Relaxed crystal structures

Cu2MnSiS4 (Pmn21), relaxed in r2SCAN:
{"group": "Pmn2_1", "cell": {"a": 7.49, "b": 6.38, "c": 6.16}, "sites": [["Cu", "4b", 0.2485, 0.1764, 0], ["Mn", "2a", 0, 0.3441, 0.4913], ["Si", "2a", 0, 0.6762, 0.9909], ["S", "2a", 0, 0.3569, 0.8838], ["S", "2a", 0, 0.6904, 0.3388], ["S", "4b", 0.2312, 0.8364, 0.8696]]}

NiMnO2(OH) (Cmc21), relaxed in r2SCAN:
{"group": "Cmc2_1", "cell": {"a": 2.848, "b": 14.548, "c": 5.274}, "sites": [["Ni", "4a", 0, 0.0018, 0], ["Mn", "4a", 0, 0.306, 0.2642], ["O", "4a", 0, 0.1053, 0.7435], ["O", "4a", 0, 0.2726, 0.8674], ["O", "4a", 0, 0.4479, 0.7524], ["H", "4a", 0, 0.3795, 0.7786]]}

NaO3 (Imm2), relaxed in r2SCAN:
{"group": "Imm2", "cell": {"a": 3.433, "b": 5.307, "c": 5.684}, "sites": [["Na", "2a", 0, 0, 0], ["O", "2a", 0, 0, 0.4871], ["O", "4d", 0, 0.21, 0.6186]]}

CrP2O7 (P21), relaxed in r2SCAN:
{"group": "P2_1", "cell": {"a": 4.726, "b": 7.887, "c": 6.891, "beta": 105.98}, "sites": [["Cr", "2a", 0.2223, 0, 0.2291], ["P", "2a", 0.2324, 0.7374, 0.6085], ["P", "2a", 0.3858, 0.315, 0.0028], ["O", "2a", 0.031, 0.183, 0.3212], ["O", "2a", 0.1385, 0.8406, 0.4193], ["O", "2a", 0.1391, 0.444, 0.9544], ["O", "2a", 0.2836, 0.1347, 0.012], ["O", "2a", 0.4197, 0.8239, 0.1415], ["O", "2a", 0.4216, 0.8642, 0.7761], ["O", "2a", 0.4277, 0.5839, 0.5953]]}

Ba2Ti3O8 (P4bm), relaxed in r2SCAN:
{"group": "P4bm", "cell": {"a": 8.961, "c": 5.368}, "sites": [["Ba", "4c", 0.1707, 0.6707, 0], ["Ti", "2a", 0, 0, 0.4419], ["Ti", "4c", 0.3653, 0.8653, 0.4711], ["O", "2a", 0, 0, 0.7573], ["O", "2b", 0.5, 0, 0.3323], ["O", "4c", 0.3701, 0.8701, 0.7992], ["O", "8d", 0.0914, 0.1879, 0.332]]}
